Relaxed structures from a DFT study of Al in place of Zn at the 180° domain wall on (10-10) in wurtzite ZnO

They can include metastable forms and reference structures, such as a clean host or a free molecule. Learned potentials proposed many of the starting structures, and made any amorphous part.

The defect with the wall at one place (AlO216Zn215, charge +1), relaxed in r2SCAN+rVV10:
432
Lattice="15.5852 0 0 0 12.9039 0 0.0026 1.6118 25.273" pbc="T T T"
O 2.945 2.329 0.977
Zn 4.973 2.33 0.993
O 8.142 2.329 0.981
Zn 10.168 2.329 0.998
O 13.337 2.329 0.984
Zn 15.363 2.33 0.997
O 2.945 5.554 0.978
Zn 4.972 5.555 0.993
O 8.142 5.555 0.981
Zn 10.169 5.555 0.998
O 13.337 5.554 0.985
Zn 15.363 5.555 1
O 2.945 8.78 0.978
Zn 4.972 8.78 0.993
O 8.142 8.781 0.981
Zn 10.168 8.781 0.998
O 13.337 8.781 0.984
Zn 15.363 8.78 0.997
O 2.946 12.007 0.978
Zn 4.973 12.007 0.993
O 8.142 12.007 0.981
Zn 10.168 12.007 0.998
O 13.337 12.007 0.984
Zn 15.363 12.007 0.996
O 0.371 0.716 1.912
Zn 2.346 0.716 1.885
O 5.566 0.716 1.906
Zn 7.541 0.716 1.889
O 10.762 0.716 1.913
Zn 12.737 0.716 1.893
O 0.37 3.941 1.915
Zn 2.346 3.941 1.886
O 5.566 3.942 1.907
Zn 7.542 3.942 1.889
O 10.762 3.941 1.913
Zn 12.737 3.941 1.894
O 0.37 7.168 1.915
Zn 2.346 7.167 1.887
O 5.566 7.168 1.907
Zn 7.542 7.167 1.889
O 10.762 7.168 1.912
Zn 12.738 7.168 1.894
O 0.371 10.394 1.912
Zn 2.347 10.394 1.885
O 5.566 10.394 1.906
Zn 7.542 10.393 1.889
O 10.762 10.394 1.912
Zn 12.737 10.394 1.893
O 2.961 0.716 3.762
Zn 4.931 0.716 3.767
O 8.156 0.715 3.765
Zn 10.126 0.716 3.774
O 13.351 0.715 3.771
Zn 15.32 0.716 3.772
O 2.961 3.941 3.763
Zn 4.931 3.942 3.768
O 8.158 3.94 3.765
Zn 10.127 3.941 3.775
O 13.353 3.939 3.771
Zn 15.322 3.939 3.778
O 2.961 7.168 3.763
Zn 4.932 7.167 3.768
O 8.158 7.168 3.765
Zn 10.127 7.168 3.774
O 13.353 7.169 3.771
Zn 15.322 7.17 3.778
O 2.961 10.393 3.762
Zn 4.931 10.393 3.767
O 8.156 10.393 3.765
Zn 10.126 10.393 3.773
O 13.351 10.394 3.771
Zn 15.319 10.393 3.771
O 0.364 2.324 4.712
Zn 2.337 2.329 4.685
O 5.559 2.328 4.696
Zn 7.533 2.328 4.689
O 10.756 2.327 4.705
Zn 12.728 2.328 4.697
O 0.364 5.555 4.705
Zn 2.337 5.554 4.685
O 5.561 5.554 4.695
Zn 7.534 5.554 4.689
O 10.756 5.554 4.702
Zn 12.729 5.555 4.693
O 0.364 8.786 4.711
Zn 2.338 8.78 4.685
O 5.559 8.781 4.697
Zn 7.533 8.78 4.689
O 10.756 8.781 4.704
Zn 12.728 8.781 4.697
O 0.364 12.007 4.704
Zn 2.338 12.007 4.682
O 5.559 12.006 4.696
Zn 7.533 12.006 4.688
O 10.752 12.006 4.704
Zn 12.724 12.007 4.694
O 2.959 2.328 6.558
Zn 4.934 2.331 6.554
O 8.154 2.327 6.56
Zn 10.127 2.328 6.563
O 13.355 2.325 6.569
Zn 15.326 2.323 6.57
O 2.962 5.555 6.554
Zn 4.936 5.554 6.554
O 8.157 5.555 6.558
Zn 10.13 5.556 6.561
O 13.354 5.556 6.563
Zn 15.325 5.556 6.564
O 2.959 8.783 6.558
Zn 4.934 8.779 6.554
O 8.155 8.783 6.559
Zn 10.127 8.783 6.563
O 13.355 8.786 6.569
Zn 15.326 8.789 6.569
O 2.96 12.007 6.554
Zn 4.934 12.007 6.553
O 8.151 12.007 6.561
Zn 10.123 12.008 6.561
O 13.348 12.008 6.567
Zn 15.316 12.008 6.554
O 0.362 0.7 7.522
Zn 2.338 0.716 7.472
O 5.55 0.716 7.494
Zn 7.525 0.716 7.484
O 10.752 0.714 7.503
Zn 12.721 0.717 7.491
O 0.365 3.939 7.501
Zn 2.337 3.945 7.478
O 5.559 3.941 7.49
Zn 7.532 3.942 7.483
O 10.754 3.941 7.497
Zn 12.726 3.943 7.486
O 0.364 7.173 7.501
Zn 2.337 7.166 7.478
O 5.559 7.168 7.49
Zn 7.532 7.168 7.482
O 10.754 7.17 7.496
Zn 12.726 7.168 7.486
O 0.362 10.411 7.522
Zn 2.338 10.395 7.473
O 5.55 10.393 7.494
Zn 7.525 10.393 7.484
O 10.752 10.397 7.502
Zn 12.721 10.395 7.49
Zn 4.921 0.718 9.349
O 2.964 3.945 9.347
Zn 4.94 3.946 9.349
O 2.964 7.168 9.347
Zn 4.94 7.165 9.349
Zn 4.921 10.393 9.349
O 2.936 0.708 9.354
O 8.152 0.714 9.354
Zn 10.122 0.715 9.361
O 13.357 0.71 9.368
Zn 15.32 0.725 9.363
O 8.154 3.94 9.353
Zn 10.127 3.943 9.357
O 13.357 3.942 9.355
Zn 15.328 3.947 9.361
O 8.153 7.171 9.353
Zn 10.126 7.169 9.356
O 13.357 7.171 9.355
Zn 15.328 7.167 9.361
O 2.937 10.404 9.354
O 8.152 10.397 9.354
Zn 10.122 10.397 9.36
O 13.357 10.403 9.368
Zn 15.32 10.388 9.363
O 0.368 2.322 10.294
Zn 2.339 2.34 10.265
O 5.547 2.326 10.286
Zn 7.52 2.329 10.273
O 10.754 2.327 10.289
Zn 12.717 2.338 10.272
O 0.369 5.557 10.296
Zn 2.338 5.556 10.27
O 5.559 5.556 10.286
Zn 7.53 5.556 10.274
O 10.755 5.557 10.286
Zn 12.723 5.557 10.274
O 0.369 8.793 10.295
Zn 2.34 8.772 10.265
O 5.547 8.785 10.286
Zn 7.52 8.782 10.272
O 10.754 8.786 10.288
Zn 12.717 8.775 10.272
Zn 2.338 12.008 10.275
O 5.54 12.007 10.282
Zn 7.51 12.007 10.267
O 10.767 12.008 10.305
Zn 12.715 12.009 10.271
O 0.307 12.011 10.46
O 2.952 2.327 12.14
O 8.162 2.326 12.14
O 13.375 2.32 12.139
O 2.97 5.557 12.138
O 8.165 5.556 12.14
O 13.371 5.557 12.139
O 2.952 8.786 12.14
O 8.162 8.787 12.139
O 13.375 8.795 12.138
O 2.963 12.009 12.136
O 8.143 12.009 12.138
O 13.535 12.009 12.147
Zn 4.941 2.336 12.156
Zn 10.136 2.327 12.16
Zn 15.343 2.325 12.157
Zn 4.95 5.556 12.158
Zn 10.141 5.557 12.159
Zn 15.345 5.557 12.169
Zn 4.941 8.777 12.157
Zn 10.136 8.787 12.159
Zn 15.342 8.789 12.156
Zn 4.953 12.008 12.156
Zn 10.106 12.009 12.162
Al 15.329 12.009 12.161
Zn 12.77 3.944 13.047
Zn 12.771 7.171 13.047
O 0.302 10.541 12.992
O 0.299 13.479 12.993
O 0.353 3.922 13.07
O 5.54 3.942 13.07
Zn 7.571 3.944 13.052
O 10.747 3.939 13.063
Zn 2.386 3.951 13.058
O 0.353 7.192 13.07
Zn 2.387 7.163 13.059
O 5.541 7.171 13.07
Zn 7.572 7.169 13.052
O 10.747 7.175 13.063
Zn 2.416 10.396 13.055
O 5.524 10.394 13.074
Zn 7.553 10.391 13.051
O 10.767 10.409 13.056
Zn 12.769 10.391 13.052
Zn 2.418 13.622 13.055
O 5.523 13.623 13.074
Zn 7.553 13.626 13.051
O 10.768 13.608 13.056
Zn 12.769 13.627 13.053
Zn 0.397 3.949 15.039
O 2.42 3.944 15.013
Zn 5.591 3.943 15.037
O 7.615 3.943 15.012
Zn 10.786 3.946 15.03
O 12.814 3.943 15.007
Zn 0.397 7.165 15.039
O 2.42 7.17 15.014
Zn 5.591 7.172 15.036
O 7.616 7.172 15.012
Zn 10.786 7.169 15.029
O 12.814 7.172 15.007
Zn 0.384 10.404 15.022
O 2.389 10.394 14.992
Zn 5.595 10.397 15.041
O 7.616 10.398 15.009
Zn 10.791 10.397 15.03
O 12.823 10.403 15.003
Zn 0.384 13.613 15.021
O 2.389 13.623 14.991
Zn 5.594 13.621 15.041
O 7.615 13.621 15.009
Zn 10.79 13.622 15.03
O 12.823 13.615 15.003
Zn 3.017 2.329 15.924
O 4.988 2.328 15.941
Zn 8.219 2.331 15.925
O 10.195 2.328 15.935
Zn 13.404 2.333 15.925
O 15.384 2.318 15.915
Zn 3.025 5.557 15.931
O 4.997 5.557 15.942
Zn 8.215 5.557 15.925
O 10.191 5.558 15.938
Zn 13.404 5.557 15.925
O 15.382 5.557 15.941
Zn 3.018 8.785 15.925
O 4.989 8.786 15.941
Zn 8.219 8.784 15.925
O 10.196 8.787 15.936
Zn 13.404 8.782 15.926
O 15.384 8.795 15.916
Zn 3.01 12.008 15.919
O 4.979 12.009 15.939
Zn 8.221 12.01 15.925
O 10.198 12.009 15.937
Zn 13.4 12.009 15.943
O 15.378 12.009 15.929
Zn 0.429 2.328 17.799
O 2.398 2.327 17.787
Zn 5.631 2.331 17.811
O 7.599 2.331 17.792
Zn 10.824 2.332 17.81
O 12.795 2.33 17.791
Zn 0.435 5.557 17.813
O 2.403 5.557 17.795
Zn 5.631 5.557 17.813
O 7.6 5.558 17.794
Zn 10.823 5.557 17.81
O 12.793 5.557 17.793
Zn 0.429 8.786 17.8
O 2.398 8.787 17.787
Zn 5.63 8.783 17.811
O 7.6 8.784 17.792
Zn 10.824 8.783 17.81
O 12.795 8.784 17.791
Zn 0.429 12.009 17.809
O 2.398 12.009 17.782
Zn 5.629 12.009 17.81
O 7.599 12.009 17.791
Zn 10.82 12.009 17.814
O 12.791 12.009 17.802
Zn 3.026 3.94 18.723
O 4.998 3.943 18.728
Zn 8.222 3.944 18.727
O 10.196 3.944 18.729
Zn 13.415 3.944 18.727
O 15.389 3.939 18.721
Zn 3.026 7.173 18.724
O 4.998 7.171 18.728
Zn 8.223 7.171 18.727
O 10.196 7.171 18.729
Zn 13.415 7.17 18.727
O 15.389 7.175 18.722
Zn 3.026 10.398 18.725
O 4.998 10.397 18.728
Zn 8.222 10.396 18.727
O 10.195 10.396 18.73
Zn 13.415 10.394 18.733
O 15.388 10.396 18.724
Zn 3.026 13.62 18.724
O 4.998 13.621 18.728
Zn 8.222 13.623 18.727
O 10.195 13.623 18.73
Zn 13.415 13.624 18.733
O 15.388 13.622 18.723
Zn 0.428 3.942 20.594
O 2.401 3.943 20.583
Zn 5.624 3.944 20.598
O 7.597 3.944 20.587
Zn 10.82 3.944 20.599
O 12.793 3.944 20.588
Zn 0.428 7.171 20.595
O 2.4 7.172 20.584
Zn 5.624 7.17 20.598
O 7.597 7.17 20.587
Zn 10.82 7.17 20.6
O 12.793 7.17 20.588
Zn 0.428 10.396 20.596
O 2.401 10.397 20.584
Zn 5.624 10.396 20.598
O 7.597 10.397 20.588
Zn 10.819 10.396 20.601
O 12.792 10.395 20.592
Zn 0.428 13.622 20.596
O 2.401 13.621 20.583
Zn 5.625 13.622 20.598
O 7.597 13.622 20.588
Zn 10.818 13.623 20.601
O 12.791 13.623 20.592
Zn 3.03 2.33 21.512
O 4.999 2.331 21.521
Zn 8.226 2.332 21.516
O 10.195 2.332 21.525
Zn 13.42 2.332 21.519
O 15.39 2.331 21.521
Zn 3.029 5.557 21.51
O 4.999 5.557 21.521
Zn 8.226 5.557 21.515
O 10.196 5.557 21.523
Zn 13.421 5.557 21.516
O 15.391 5.557 21.518
Zn 3.03 8.784 21.513
O 4.999 8.783 21.521
Zn 8.226 8.783 21.515
O 10.196 8.783 21.524
Zn 13.42 8.782 21.519
O 15.39 8.783 21.522
Zn 3.031 12.009 21.514
O 5 12.009 21.521
Zn 8.226 12.009 21.516
O 10.195 12.009 21.525
Zn 13.42 12.009 21.518
O 15.39 12.009 21.52
Zn 0.42 2.33 23.397
O 2.395 2.33 23.374
Zn 5.616 2.331 23.396
O 7.591 2.33 23.378
Zn 10.811 2.331 23.4
O 12.786 2.331 23.381
Zn 0.419 5.557 23.396
O 2.394 5.556 23.373
Zn 5.616 5.557 23.395
O 7.591 5.556 23.377
Zn 10.811 5.557 23.399
O 12.787 5.556 23.379
Zn 0.42 8.781 23.398
O 2.394 8.782 23.375
Zn 5.616 8.782 23.396
O 7.591 8.782 23.378
Zn 10.811 8.782 23.4
O 12.787 8.781 23.381
Zn 0.419 12.008 23.397
O 2.394 12.008 23.376
Zn 5.616 12.008 23.396
O 7.591 12.008 23.379
Zn 10.811 12.009 23.4
O 12.786 12.008 23.381
Zn 2.989 3.944 24.287
O 5.015 3.944 24.304
Zn 8.185 3.944 24.291
O 10.212 3.944 24.309
Zn 13.38 3.944 24.293
O 15.406 3.944 24.308
Zn 2.989 7.168 24.287
O 5.015 7.169 24.305
Zn 8.186 7.169 24.291
O 10.212 7.169 24.309
Zn 13.379 7.168 24.295
O 15.407 7.169 24.31
Zn 2.988 10.395 24.288
O 5.014 10.395 24.304
Zn 8.185 10.395 24.291
O 10.212 10.395 24.309
Zn 13.379 10.395 24.294
O 15.406 10.395 24.308
Zn 2.989 13.621 24.288
O 5.015 13.622 24.304
Zn 8.185 13.621 24.291
O 10.212 13.622 24.309
Zn 13.378 13.621 24.294
O 15.405 13.621 24.307

The defect with the wall at one place (AlO216Zn215, charge +1), relaxed in r2SCAN+rVV10:
432
Lattice="15.5852 0 0 0 12.9039 0 0.0026 1.6118 25.273" pbc="T T T"
O 2.947 2.33 0.98
Zn 4.974 2.33 0.993
O 8.144 2.33 0.982
Zn 10.17 2.33 0.997
O 13.338 2.329 0.984
Zn 15.364 2.33 0.995
O 2.947 5.555 0.981
Zn 4.974 5.555 0.993
O 8.144 5.555 0.982
Zn 10.171 5.555 0.998
O 13.338 5.555 0.986
Zn 15.364 5.555 0.998
O 2.947 8.781 0.98
Zn 4.974 8.781 0.993
O 8.144 8.781 0.982
Zn 10.17 8.781 0.997
O 13.338 8.781 0.984
Zn 15.364 8.78 0.995
O 2.947 12.007 0.98
Zn 4.974 12.007 0.993
O 8.143 12.007 0.982
Zn 10.169 12.008 0.997
O 13.338 12.007 0.984
Zn 15.364 12.007 0.995
O 0.372 0.716 1.91
Zn 2.348 0.717 1.887
O 5.568 0.717 1.906
Zn 7.544 0.717 1.89
O 10.764 0.717 1.911
Zn 12.739 0.717 1.893
O 0.372 3.941 1.914
Zn 2.348 3.942 1.889
O 5.569 3.942 1.907
Zn 7.545 3.942 1.891
O 10.765 3.942 1.912
Zn 12.74 3.942 1.895
O 0.372 7.169 1.914
Zn 2.348 7.168 1.888
O 5.569 7.168 1.906
Zn 7.545 7.168 1.891
O 10.765 7.169 1.912
Zn 12.74 7.169 1.895
O 0.373 10.394 1.911
Zn 2.348 10.394 1.887
O 5.568 10.394 1.906
Zn 7.544 10.394 1.89
O 10.764 10.394 1.911
Zn 12.739 10.394 1.893
O 2.964 0.717 3.763
Zn 4.934 0.716 3.767
O 8.159 0.716 3.766
Zn 10.128 0.717 3.773
O 13.354 0.715 3.771
Zn 15.322 0.716 3.77
O 2.964 3.941 3.765
Zn 4.934 3.942 3.768
O 8.161 3.941 3.767
Zn 10.13 3.941 3.774
O 13.356 3.94 3.772
Zn 15.325 3.939 3.777
O 2.964 7.168 3.765
Zn 4.934 7.168 3.768
O 8.161 7.168 3.767
Zn 10.13 7.169 3.774
O 13.356 7.17 3.772
Zn 15.325 7.17 3.777
O 2.964 10.393 3.763
Zn 4.934 10.394 3.767
O 8.159 10.394 3.766
Zn 10.128 10.393 3.773
O 13.354 10.395 3.771
Zn 15.322 10.394 3.77
O 0.366 2.324 4.711
Zn 2.34 2.329 4.687
O 5.562 2.329 4.697
Zn 7.536 2.329 4.691
O 10.758 2.328 4.706
Zn 12.731 2.328 4.698
O 0.367 5.555 4.704
Zn 2.34 5.555 4.688
O 5.563 5.555 4.696
Zn 7.537 5.555 4.691
O 10.759 5.555 4.703
Zn 12.731 5.555 4.694
O 0.366 8.786 4.711
Zn 2.34 8.781 4.687
O 5.562 8.781 4.696
Zn 7.535 8.781 4.691
O 10.758 8.782 4.705
Zn 12.731 8.782 4.698
O 0.367 12.007 4.704
Zn 2.341 12.007 4.683
O 5.561 12.007 4.696
Zn 7.535 12.007 4.69
O 10.755 12.007 4.704
Zn 12.726 12.007 4.695
O 2.961 2.328 6.559
Zn 4.936 2.331 6.553
O 8.156 2.327 6.562
Zn 10.128 2.328 6.563
O 13.357 2.324 6.571
Zn 15.328 2.323 6.569
O 2.964 5.555 6.557
Zn 4.938 5.555 6.553
O 8.16 5.555 6.561
Zn 10.132 5.555 6.562
O 13.356 5.555 6.565
Zn 15.327 5.555 6.563
O 2.961 8.782 6.559
Zn 4.936 8.78 6.553
O 8.156 8.784 6.562
Zn 10.128 8.783 6.563
O 13.357 8.786 6.571
Zn 15.327 8.788 6.568
O 2.962 12.007 6.555
Zn 4.936 12.007 6.552
O 8.152 12.007 6.562
Zn 10.124 12.007 6.561
O 13.35 12.007 6.568
Zn 15.318 12.007 6.553
O 0.363 0.7 7.521
Zn 2.339 0.716 7.474
O 5.551 0.716 7.494
Zn 7.526 0.717 7.487
O 10.753 0.713 7.504
Zn 12.722 0.716 7.492
O 0.366 3.939 7.5
Zn 2.339 3.944 7.481
O 5.56 3.942 7.49
Zn 7.533 3.942 7.485
O 10.756 3.941 7.498
Zn 12.727 3.943 7.488
O 0.366 7.172 7.5
Zn 2.339 7.166 7.481
O 5.56 7.169 7.49
Zn 7.533 7.168 7.485
O 10.756 7.17 7.498
Zn 12.727 7.168 7.488
O 0.363 10.411 7.521
Zn 2.34 10.395 7.474
O 5.551 10.394 7.494
Zn 7.526 10.394 7.487
O 10.753 10.397 7.503
Zn 12.722 10.395 7.492
Zn 4.919 0.719 9.347
Zn 4.939 3.946 9.347
Zn 4.939 7.167 9.347
Zn 4.919 10.393 9.347
O 2.934 0.709 9.356
O 8.15 0.713 9.357
Zn 10.12 0.715 9.358
O 13.357 0.711 9.369
Zn 15.319 0.726 9.359
O 2.963 3.944 9.35
O 8.152 3.939 9.355
Zn 10.124 3.943 9.355
O 13.356 3.942 9.358
Zn 15.326 3.947 9.356
O 2.963 7.168 9.35
O 8.152 7.172 9.355
Zn 10.124 7.169 9.355
O 13.356 7.17 9.358
Zn 15.326 7.166 9.356
O 2.934 10.403 9.356
O 8.15 10.398 9.357
Zn 10.12 10.397 9.358
O 13.357 10.402 9.369
Zn 15.319 10.387 9.359
O 0.365 2.322 10.294
Zn 2.34 2.34 10.273
O 5.544 2.326 10.287
Zn 7.52 2.328 10.281
O 10.752 2.326 10.29
Zn 12.717 2.337 10.278
O 0.367 5.557 10.296
Zn 2.34 5.556 10.277
O 5.557 5.556 10.285
Zn 7.531 5.556 10.28
O 10.754 5.556 10.288
Zn 12.723 5.556 10.282
O 0.365 8.791 10.294
Zn 2.34 8.772 10.273
O 5.544 8.786 10.287
Zn 7.52 8.783 10.281
O 10.752 8.786 10.29
Zn 12.717 8.775 10.278
Zn 2.34 12.008 10.281
O 5.535 12.008 10.284
Zn 7.508 12.008 10.276
O 10.768 12.008 10.305
Zn 12.719 12.008 10.278
O 0.304 12.009 10.454
O 2.935 2.323 12.149
Zn 4.921 2.334 12.148
O 8.153 2.326 12.145
O 13.359 2.318 12.146
Zn 15.322 2.334 12.144
O 2.96 5.557 12.143
Zn 4.937 5.557 12.148
O 8.155 5.557 12.146
O 13.359 5.557 12.147
O 2.935 8.791 12.149
Zn 4.921 8.78 12.149
O 8.153 8.788 12.145
O 13.359 8.795 12.146
Zn 15.322 8.78 12.144
O 2.943 12.009 12.143
Zn 4.929 12.009 12.148
O 8.132 12.009 12.144
O 13.528 12.009 12.147
Al 15.319 12.009 12.148
Zn 10.123 2.328 12.152
Zn 10.127 5.557 12.152
Zn 15.33 5.557 12.158
Zn 10.123 8.787 12.152
Zn 10.091 12.009 12.151
O 0.306 10.541 12.991
O 0.306 13.477 12.991
O 0.364 3.923 13.078
O 5.553 3.941 13.075
Zn 7.525 3.943 13.068
O 10.756 3.939 13.075
Zn 12.721 3.944 13.067
Zn 2.338 3.951 13.075
O 0.364 7.191 13.078
Zn 2.339 7.163 13.075
O 5.553 7.173 13.075
Zn 7.525 7.171 13.068
O 10.756 7.175 13.075
Zn 12.721 7.17 13.067
Zn 2.339 10.398 13.068
O 5.538 10.395 13.077
Zn 7.508 10.392 13.07
O 10.771 10.411 13.069
Zn 12.719 10.392 13.071
Zn 2.339 13.62 13.069
O 5.538 13.623 13.077
Zn 7.508 13.626 13.07
O 10.771 13.607 13.069
Zn 12.719 13.625 13.071
O 2.976 3.947 14.931
O 8.163 3.942 14.929
O 13.362 3.942 14.928
O 2.976 7.168 14.931
O 8.163 7.173 14.929
O 13.362 7.173 14.928
O 2.95 10.396 14.92
O 8.161 10.399 14.926
Zn 10.134 10.399 14.949
O 13.37 10.404 14.918
O 2.95 13.622 14.92
O 8.161 13.62 14.926
Zn 10.134 13.62 14.949
O 13.37 13.614 14.918
Zn 4.955 3.946 14.955
Zn 10.138 3.944 14.952
Zn 15.333 3.948 14.959
Zn 4.955 7.168 14.955
Zn 10.138 7.171 14.952
Zn 15.333 7.166 14.959
Zn 4.938 10.395 14.956
Zn 15.335 10.404 14.958
Zn 4.938 13.624 14.956
Zn 15.335 13.614 14.958
O 0.361 2.318 15.83
Zn 7.571 2.33 15.846
Zn 12.766 2.329 15.841
Zn 7.579 5.558 15.848
Zn 12.764 5.557 15.843
O 0.362 8.797 15.83
Zn 7.571 8.785 15.846
Zn 12.766 8.786 15.841
O 0.363 12.009 15.846
Zn 7.563 12.009 15.845
Zn 2.394 2.339 15.851
O 5.54 2.328 15.861
O 10.745 2.326 15.851
O 0.359 5.557 15.856
Zn 2.389 5.557 15.854
O 5.55 5.557 15.862
O 10.741 5.558 15.856
Zn 2.394 8.775 15.851
O 5.54 8.787 15.861
O 10.745 8.789 15.851
Zn 2.394 12.009 15.859
O 5.531 12.009 15.861
O 10.744 12.009 15.854
Zn 12.762 12.009 15.851
Zn 0.394 2.328 17.812
O 2.416 2.331 17.802
Zn 5.592 2.331 17.83
O 7.616 2.331 17.803
Zn 10.785 2.33 17.821
O 12.813 2.328 17.797
Zn 0.396 5.557 17.827
O 2.42 5.557 17.808
Zn 5.594 5.557 17.83
O 7.619 5.557 17.806
Zn 10.784 5.557 17.824
O 12.812 5.557 17.8
Zn 0.394 8.786 17.812
O 2.417 8.783 17.802
Zn 5.592 8.783 17.83
O 7.616 8.784 17.803
Zn 10.785 8.785 17.821
O 12.813 8.786 17.797
Zn 0.397 12.009 17.826
O 2.421 12.009 17.807
Zn 5.588 12.009 17.831
O 7.613 12.009 17.802
Zn 10.782 12.009 17.826
O 12.811 12.009 17.803
Zn 3.021 3.943 18.721
O 4.994 3.944 18.734
Zn 8.217 3.943 18.719
O 10.192 3.942 18.73
Zn 13.407 3.943 18.715
O 15.384 3.939 18.722
Zn 3.021 7.17 18.721
O 4.994 7.17 18.734
Zn 8.217 7.171 18.719
O 10.192 7.172 18.73
Zn 13.407 7.171 18.715
O 15.384 7.175 18.722
Zn 3.02 10.393 18.723
O 4.993 10.395 18.735
Zn 8.214 10.397 18.718
O 10.19 10.396 18.731
Zn 13.408 10.396 18.72
O 15.385 10.395 18.724
Zn 3.02 13.624 18.723
O 4.993 13.623 18.735
Zn 8.214 13.621 18.718
O 10.19 13.622 18.731
Zn 13.408 13.622 18.72
O 15.385 13.622 18.724
Zn 0.429 3.942 20.598
O 2.399 3.943 20.587
Zn 5.628 3.944 20.605
O 7.598 3.944 20.588
Zn 10.822 3.943 20.602
O 12.793 3.943 20.584
Zn 0.429 7.171 20.598
O 2.399 7.17 20.587
Zn 5.628 7.169 20.605
O 7.598 7.17 20.588
Zn 10.823 7.17 20.602
O 12.793 7.17 20.584
Zn 0.429 10.394 20.6
O 2.399 10.395 20.588
Zn 5.628 10.395 20.606
O 7.597 10.396 20.588
Zn 10.821 10.395 20.604
O 12.792 10.396 20.587
Zn 0.429 13.622 20.6
O 2.399 13.622 20.588
Zn 5.628 13.622 20.606
O 7.597 13.622 20.587
Zn 10.821 13.622 20.603
O 12.792 13.622 20.587
Zn 3.028 2.331 21.515
O 4.997 2.331 21.522
Zn 8.225 2.331 21.514
O 10.195 2.331 21.522
Zn 13.417 2.331 21.514
O 15.387 2.331 21.519
Zn 3.027 5.557 21.513
O 4.997 5.557 21.522
Zn 8.225 5.557 21.514
O 10.195 5.557 21.521
Zn 13.418 5.557 21.512
O 15.388 5.557 21.516
Zn 3.028 8.782 21.515
O 4.998 8.782 21.522
Zn 8.225 8.783 21.514
O 10.195 8.782 21.523
Zn 13.417 8.782 21.515
O 15.387 8.782 21.52
Zn 3.028 12.008 21.514
O 4.997 12.008 21.522
Zn 8.225 12.009 21.514
O 10.195 12.009 21.522
Zn 13.417 12.009 21.515
O 15.387 12.008 21.518
Zn 0.417 2.33 23.396
O 2.392 2.33 23.378
Zn 5.615 2.33 23.397
O 7.59 2.33 23.378
Zn 10.809 2.33 23.398
O 12.785 2.33 23.379
Zn 0.417 5.556 23.394
O 2.392 5.556 23.377
Zn 5.615 5.556 23.397
O 7.59 5.556 23.378
Zn 10.81 5.556 23.397
O 12.786 5.556 23.377
Zn 0.417 8.781 23.397
O 2.392 8.781 23.378
Zn 5.615 8.781 23.398
O 7.59 8.782 23.379
Zn 10.81 8.781 23.399
O 12.785 8.781 23.38
Zn 0.417 12.007 23.395
O 2.392 12.008 23.377
Zn 5.615 12.008 23.397
O 7.59 12.008 23.378
Zn 10.81 12.008 23.398
O 12.785 12.008 23.379
Zn 2.987 3.943 24.289
O 5.014 3.943 24.304
Zn 8.184 3.943 24.291
O 10.211 3.943 24.307
Zn 13.377 3.943 24.293
O 15.404 3.943 24.305
Zn 2.987 7.168 24.29
O 5.013 7.169 24.305
Zn 8.185 7.169 24.292
O 10.212 7.168 24.308
Zn 13.378 7.168 24.295
O 15.405 7.168 24.308
Zn 2.987 10.395 24.29
O 5.014 10.395 24.304
Zn 8.184 10.395 24.292
O 10.211 10.395 24.307
Zn 13.377 10.395 24.293
O 15.404 10.395 24.306
Zn 2.987 13.621 24.289
O 5.014 13.621 24.304
Zn 8.184 13.621 24.292
O 10.211 13.621 24.307
Zn 13.377 13.621 24.293
O 15.404 13.621 24.305
